Relaxed structures from a DFT study of O at the Σ11 (332)[1-10] symmetric tilt grain boundary in bcc Mo

They can include metastable forms and reference structures, such as a clean host or a free molecule. Learned potentials proposed many of the starting structures, and made any amorphous part.

A slab (Mo152O), relaxed in r2SCAN with the first 24 atoms held:
153
Lattice="8.9117 5.225 0 -8.9117 5.225 0 0 0 37.54" pbc="T T F"
Mo -0.002 0.821 16.909
Mo -4.458 6.046 16.909
Mo -0.002 6.046 16.909
Mo 4.454 6.046 16.909
Mo -2.23 2.281 17.808
Mo 2.226 2.281 17.808
Mo -2.23 7.506 17.808
Mo 2.226 7.506 17.808
Mo -4.458 3.699 18.123
Mo -0.002 3.699 18.123
Mo 4.454 3.699 18.123
Mo -0.002 8.924 18.123
Mo -0.002 1.111 19.419
Mo -4.458 6.336 19.419
Mo -0.002 6.336 19.419
Mo 4.454 6.336 19.419
Mo -6.686 4.928 19.713
Mo -2.23 4.928 19.713
Mo 2.226 4.928 19.713
Mo 6.682 4.928 19.713
Mo -4.458 3.476 20.641
Mo -0.002 3.476 20.641
Mo 4.454 3.476 20.641
Mo -0.002 8.701 20.641
O 3.089 2.25 6.372
Mo -4.45 4.142 6.498
Mo 4.317 4.142 6.529
Mo -0.026 4.22 6.482
Mo 0.059 9.448 6.469
Mo 6.64 5.542 7.012
Mo -6.72 5.641 6.995
Mo 2.196 5.623 7.039
Mo -2.206 5.522 7.052
Mo -0.074 1.8 7.62
Mo -0.004 7.043 7.616
Mo 4.453 7.027 7.608
Mo -4.34 6.929 7.658
Mo 2.195 3.183 8.119
Mo -2.239 3.155 8.186
Mo -2.221 8.405 8.168
Mo 2.221 8.401 8.173
Mo -4.472 4.609 8.918
Mo 0.004 4.615 8.916
Mo 4.436 4.606 8.915
Mo 0.011 9.856 8.893
Mo -6.694 6.02 9.56
Mo -2.207 6.002 9.598
Mo 2.223 6.021 9.572
Mo 6.673 6.003 9.552
Mo 0.002 2.248 10.249
Mo -4.46 7.465 10.248
Mo -0.002 7.473 10.253
Mo 4.452 7.457 10.258
Mo -2.229 3.649 10.934
Mo 2.222 3.65 10.923
Mo -2.229 8.883 10.921
Mo 2.223 8.88 10.928
Mo -4.46 5.083 11.63
Mo 0.006 5.082 11.633
Mo 4.453 5.086 11.628
Mo -0.002 10.312 11.622
Mo -6.686 6.516 12.285
Mo -2.23 6.516 12.291
Mo 2.224 6.517 12.287
Mo 6.683 6.514 12.284
Mo -4.458 2.719 12.959
Mo -0.003 2.717 12.958
Mo 4.455 2.716 12.959
Mo -0.004 7.946 12.955
Mo -6.687 4.139 13.639
Mo -2.229 4.139 13.64
Mo 2.228 4.137 13.64
Mo 6.682 4.14 13.637
Mo -0.002 0.335 14.273
Mo -4.46 5.561 14.275
Mo -0.001 5.559 14.277
Mo 4.452 5.559 14.274
Mo -2.231 1.765 14.98
Mo 2.226 1.765 14.979
Mo -2.229 6.989 14.981
Mo 2.225 6.99 14.978
Mo -4.459 3.173 15.619
Mo -0.003 3.173 15.619
Mo 4.453 3.174 15.618
Mo -0.004 8.398 15.619
Mo -6.687 4.622 16.31
Mo -2.231 4.62 16.31
Mo 2.225 4.62 16.311
Mo 6.681 4.622 16.31
Mo -2.231 2.045 21.228
Mo 2.225 2.045 21.228
Mo -2.231 7.27 21.228
Mo 2.225 7.27 21.228
Mo -0.003 0.598 21.921
Mo -4.459 5.823 21.921
Mo -0.003 5.823 21.921
Mo 4.452 5.823 21.921
Mo -6.686 4.415 22.561
Mo -2.23 4.415 22.561
Mo 2.225 4.415 22.561
Mo 6.681 4.415 22.561
Mo -4.459 2.985 23.265
Mo -0.003 2.985 23.265
Mo 4.453 2.985 23.266
Mo -0.003 8.21 23.265
Mo -2.23 1.564 23.899
Mo 2.226 1.564 23.898
Mo -2.23 6.788 23.899
Mo 2.226 6.789 23.899
Mo -0.003 0.144 24.584
Mo -4.459 5.369 24.584
Mo -0.003 5.369 24.584
Mo 4.453 5.369 24.584
Mo -6.687 3.94 25.254
Mo -2.231 3.94 25.254
Mo 2.225 3.94 25.254
Mo 6.681 3.94 25.254
Mo -0.001 2.507 25.911
Mo -4.457 7.732 25.911
Mo -0.002 7.732 25.911
Mo 4.454 7.733 25.911
Mo -6.687 6.303 26.613
Mo -2.231 6.303 26.613
Mo 2.225 6.303 26.613
Mo 6.681 6.303 26.613
Mo -4.457 4.892 27.289
Mo -0.001 4.892 27.289
Mo 4.455 4.892 27.289
Mo -0.001 10.117 27.289
Mo -2.23 3.434 27.971
Mo 2.226 3.434 27.971
Mo -2.23 8.659 27.971
Mo 2.226 8.659 27.971
Mo -0.001 2.045 28.631
Mo -4.457 7.27 28.631
Mo -0.001 7.27 28.631
Mo 4.455 7.27 28.631
Mo -6.684 5.803 29.36
Mo -2.228 5.803 29.36
Mo 2.228 5.803 29.36
Mo 6.683 5.803 29.36
Mo -4.458 4.456 29.921
Mo -0.002 4.456 29.921
Mo 4.454 4.456 29.921
Mo -0.002 9.681 29.921
Mo -2.231 2.964 30.494
Mo 2.225 2.964 30.494
Mo -2.231 8.189 30.494
Mo 2.225 8.189 30.494
Mo -0.003 1.622 31.054
Mo -4.458 6.847 31.054
Mo -0.003 6.847 31.054
Mo 4.453 6.847 31.054

A slab (Mo152O), relaxed in r2SCAN with the first 24 atoms held:
153
Lattice="8.9117 5.225 0 -8.9117 5.225 0 0 0 37.54" pbc="T T F"
Mo -0.002 0.821 16.909
Mo -4.458 6.046 16.909
Mo -0.002 6.046 16.909
Mo 4.454 6.046 16.909
Mo -2.23 2.281 17.808
Mo 2.226 2.281 17.808
Mo -2.23 7.506 17.808
Mo 2.226 7.506 17.808
Mo -4.458 3.699 18.123
Mo -0.002 3.699 18.123
Mo 4.454 3.699 18.123
Mo -0.002 8.924 18.123
Mo -0.002 1.111 19.419
Mo -4.458 6.336 19.419
Mo -0.002 6.336 19.419
Mo 4.454 6.336 19.419
Mo -6.686 4.928 19.713
Mo -2.23 4.928 19.713
Mo 2.226 4.928 19.713
Mo 6.682 4.928 19.713
Mo -4.458 3.476 20.641
Mo -0.002 3.476 20.641
Mo 4.454 3.476 20.641
Mo -0.002 8.701 20.641
Mo -4.458 4.189 6.486
Mo -0.003 4.189 6.486
Mo 4.453 4.189 6.486
Mo -0.003 9.414 6.486
Mo -6.687 5.531 7.045
Mo -2.231 5.531 7.045
Mo 2.225 5.531 7.046
Mo 6.681 5.531 7.045
Mo -0.002 1.797 7.619
Mo -4.458 7.022 7.62
Mo -0.002 7.022 7.62
Mo 4.454 7.022 7.619
Mo -2.228 3.145 8.18
Mo 2.228 3.145 8.18
Mo -2.228 8.37 8.18
Mo 2.228 8.37 8.18
Mo -4.457 4.612 8.909
Mo -0.001 4.612 8.909
Mo 4.455 4.612 8.909
Mo -0.001 9.837 8.909
Mo -6.685 6.001 9.569
Mo -2.23 6.002 9.569
Mo 2.226 6.001 9.569
Mo 6.682 6.001 9.569
Mo -0.001 2.236 10.251
Mo -4.456 7.46 10.251
Mo -0.001 7.461 10.251
Mo 4.455 7.46 10.251
Mo -2.231 3.646 10.927
Mo 2.225 3.646 10.927
Mo -2.231 8.871 10.927
Mo 2.225 8.871 10.927
Mo -4.457 5.077 11.63
Mo -0.001 5.077 11.63
Mo 4.455 5.077 11.63
Mo -0.001 10.302 11.63
Mo -6.686 6.509 12.286
Mo -2.231 6.51 12.287
Mo 2.226 6.509 12.287
Mo 6.681 6.509 12.287
Mo -4.459 2.714 12.956
Mo -0.003 2.714 12.956
Mo 4.453 2.714 12.955
Mo -0.003 7.939 12.956
Mo -6.686 4.134 13.64
Mo -2.23 4.134 13.64
Mo 2.226 4.134 13.64
Mo 6.682 4.134 13.64
Mo -0.003 0.331 14.275
Mo -4.459 5.557 14.276
Mo -0.003 5.556 14.275
Mo 4.453 5.557 14.276
Mo -2.23 1.763 14.979
Mo 2.225 1.763 14.979
Mo -2.231 6.988 14.979
Mo 2.225 6.988 14.979
Mo -4.459 3.171 15.619
Mo -0.003 3.171 15.62
Mo 4.452 3.172 15.621
Mo -0.003 8.396 15.62
Mo -6.687 4.619 16.31
Mo -2.231 4.619 16.31
Mo 2.225 4.62 16.31
Mo 6.681 4.62 16.31
Mo -2.23 2.046 21.228
Mo 2.223 2.045 21.219
Mo -2.229 7.27 21.219
Mo 2.224 7.271 21.228
Mo 0 0.601 21.922
Mo -4.459 5.823 21.921
Mo -0.005 5.826 21.922
Mo 4.453 5.827 21.917
Mo -6.686 4.419 22.561
Mo -2.23 4.419 22.561
Mo 2.227 4.418 22.561
Mo 6.682 4.418 22.561
Mo -4.458 2.986 23.266
Mo -0.002 2.988 23.262
Mo 4.453 2.991 23.251
Mo -0.003 8.213 23.262
Mo -2.231 1.567 23.898
Mo 2.233 1.57 23.907
Mo -2.236 6.795 23.907
Mo 2.227 6.792 23.898
Mo -0.004 0.149 24.581
Mo -4.458 5.376 24.585
Mo 0.001 5.374 24.581
Mo 4.454 5.365 24.59
Mo -6.687 3.944 25.253
Mo -2.228 3.945 25.253
Mo 2.226 3.942 25.254
Mo 6.682 3.942 25.255
Mo -0.001 2.514 25.909
Mo -4.456 7.736 25.938
Mo 0 7.74 25.909
Mo 4.455 7.748 25.912
Mo -6.698 6.303 26.607
Mo -2.217 6.303 26.606
Mo 2.227 6.311 26.616
Mo 6.683 6.311 26.615
Mo -4.456 4.898 27.289
Mo 0.001 4.899 27.295
Mo 4.456 4.914 27.279
Mo 0.001 10.124 27.295
Mo -2.229 3.441 27.976
Mo 2.222 3.44 27.972
Mo -2.223 8.666 27.971
Mo 2.228 8.666 27.976
Mo -4.456 7.288 28.546
Mo 0.002 2.049 28.632
Mo -0.003 7.274 28.632
Mo 4.456 7.274 28.631
Mo -6.636 5.841 29.367
Mo -2.275 5.841 29.366
Mo 2.229 5.816 29.358
Mo 6.683 5.817 29.356
Mo 4.455 4.413 29.903
Mo -4.457 4.467 29.93
Mo -0.007 4.474 29.913
Mo 0.004 9.699 29.912
Mo -2.225 2.975 30.494
Mo 2.223 2.974 30.497
Mo -2.225 8.2 30.497
Mo 2.223 8.2 30.494
Mo 4.454 6.855 31.045
Mo -0.009 1.619 31.051
Mo 0.003 6.846 31.052
Mo -4.458 6.846 31.295
O -4.459 6.659 32.983

A slab (Mo151O), relaxed in r2SCAN with the first 24 atoms held:
152
Lattice="8.9117 5.225 0 -8.9117 5.225 0 0 0 37.54" pbc="T T F"
Mo -0.002 0.821 16.909
Mo -4.458 6.046 16.909
Mo -0.002 6.046 16.909
Mo 4.454 6.046 16.909
Mo -2.23 2.281 17.808
Mo 2.226 2.281 17.808
Mo -2.23 7.506 17.808
Mo 2.226 7.506 17.808
Mo -4.458 3.699 18.123
Mo -0.002 3.699 18.123
Mo 4.454 3.699 18.123
Mo -0.002 8.924 18.123
Mo -0.002 1.111 19.419
Mo -4.458 6.336 19.419
Mo -0.002 6.336 19.419
Mo 4.454 6.336 19.419
Mo -6.686 4.928 19.713
Mo -2.23 4.928 19.713
Mo 2.226 4.928 19.713
Mo 6.682 4.928 19.713
Mo -4.458 3.476 20.641
Mo -0.002 3.476 20.641
Mo 4.454 3.476 20.641
Mo -0.002 8.701 20.641
Mo -4.458 4.2 6.485
Mo -0.002 4.2 6.485
Mo 4.453 4.2 6.485
Mo -0.002 9.425 6.485
Mo -6.687 5.542 7.045
Mo -2.231 5.542 7.045
Mo 2.225 5.542 7.045
Mo 6.681 5.542 7.045
Mo -0.002 1.808 7.619
Mo -4.458 7.033 7.619
Mo -0.002 7.033 7.619
Mo 4.454 7.033 7.619
Mo -2.228 3.156 8.179
Mo 2.228 3.156 8.179
Mo -2.228 8.381 8.179
Mo 2.228 8.381 8.179
Mo -4.457 4.623 8.909
Mo -0.001 4.622 8.909
Mo 4.455 4.623 8.909
Mo -0.001 9.847 8.909
Mo -6.685 6.011 9.569
Mo -2.229 6.011 9.569
Mo 2.226 6.011 9.569
Mo 6.682 6.011 9.569
Mo 0 2.245 10.251
Mo -4.456 7.47 10.251
Mo 0 7.47 10.251
Mo 4.456 7.47 10.251
Mo -2.231 3.655 10.926
Mo 2.225 3.655 10.926
Mo -2.231 8.88 10.926
Mo 2.225 8.88 10.926
Mo -4.457 5.085 11.629
Mo -0.001 5.085 11.629
Mo 4.455 5.085 11.629
Mo -0.001 10.31 11.629
Mo -6.686 6.516 12.286
Mo -2.23 6.516 12.286
Mo 2.225 6.516 12.286
Mo 6.681 6.516 12.286
Mo -4.459 2.72 12.955
Mo -0.003 2.72 12.955
Mo 4.453 2.72 12.955
Mo -0.003 7.945 12.955
Mo -6.686 4.139 13.64
Mo -2.23 4.139 13.64
Mo 2.226 4.139 13.64
Mo 6.682 4.139 13.64
Mo -0.003 0.336 14.275
Mo -4.459 5.561 14.275
Mo -0.003 5.561 14.275
Mo 4.453 5.561 14.275
Mo -2.23 1.766 14.979
Mo 2.225 1.766 14.979
Mo -2.23 6.991 14.979
Mo 2.226 6.991 14.979
Mo -4.459 3.174 15.619
Mo -0.003 3.174 15.619
Mo 4.453 3.174 15.62
Mo -0.003 8.399 15.619
Mo -6.687 4.622 16.31
Mo -2.231 4.622 16.31
Mo 2.225 4.622 16.31
Mo 6.681 4.621 16.31
Mo -2.231 2.045 21.227
Mo 2.224 2.043 21.226
Mo -2.229 7.269 21.229
Mo 2.224 7.27 21.229
Mo -0.003 0.597 21.923
Mo -4.46 5.82 21.921
Mo -0.006 5.823 21.922
Mo 4.452 5.824 21.922
Mo -6.687 4.415 22.562
Mo -2.231 4.415 22.56
Mo 2.225 4.413 22.559
Mo 6.682 4.414 22.562
Mo -4.46 2.983 23.267
Mo -0.005 2.983 23.264
Mo 4.455 2.983 23.256
Mo -0.005 8.21 23.265
Mo -2.233 1.561 23.897
Mo 2.233 1.566 23.905
Mo -2.241 6.789 23.903
Mo 2.225 6.788 23.897
Mo -0.002 0.144 24.588
Mo -4.459 5.369 24.589
Mo -0.006 5.368 24.583
Mo 4.451 5.354 24.585
Mo 2.23 3.936 25.248
Mo -6.687 3.944 25.253
Mo -2.237 3.937 25.252
Mo 6.674 3.935 25.255
Mo -0.005 2.501 25.905
Mo -0.003 7.735 25.906
Mo 4.451 7.731 25.914
Mo -4.465 7.724 25.954
Mo -6.677 6.306 26.617
Mo -2.241 6.3 26.623
Mo 2.227 6.308 26.605
Mo 6.672 6.293 26.612
Mo -4.463 4.89 27.307
Mo 0.017 4.884 27.262
Mo 4.449 4.873 27.3
Mo -0.016 10.11 27.291
Mo -2.232 3.426 27.964
Mo 2.207 3.434 27.976
Mo -2.236 8.646 27.983
Mo 2.229 8.679 27.971
Mo -0.016 2.031 28.615
Mo 0.005 7.276 28.622
Mo 4.439 7.29 28.625
Mo -4.512 7.263 28.762
Mo -6.73 5.825 29.315
Mo -2.155 5.765 29.265
Mo 2.219 5.83 29.342
Mo 6.663 5.788 29.367
Mo 0.029 4.452 29.914
Mo 4.41 4.495 29.876
Mo -0.047 9.685 29.936
Mo -4.474 4.537 29.951
Mo -2.287 8.112 30.438
Mo -2.231 2.932 30.463
Mo 2.162 3.019 30.465
O -3.645 6.367 30.54
Mo 2.239 8.24 30.483
Mo -0.024 1.611 31.048
Mo 0.05 6.864 31.028
Mo 4.448 6.887 31.042
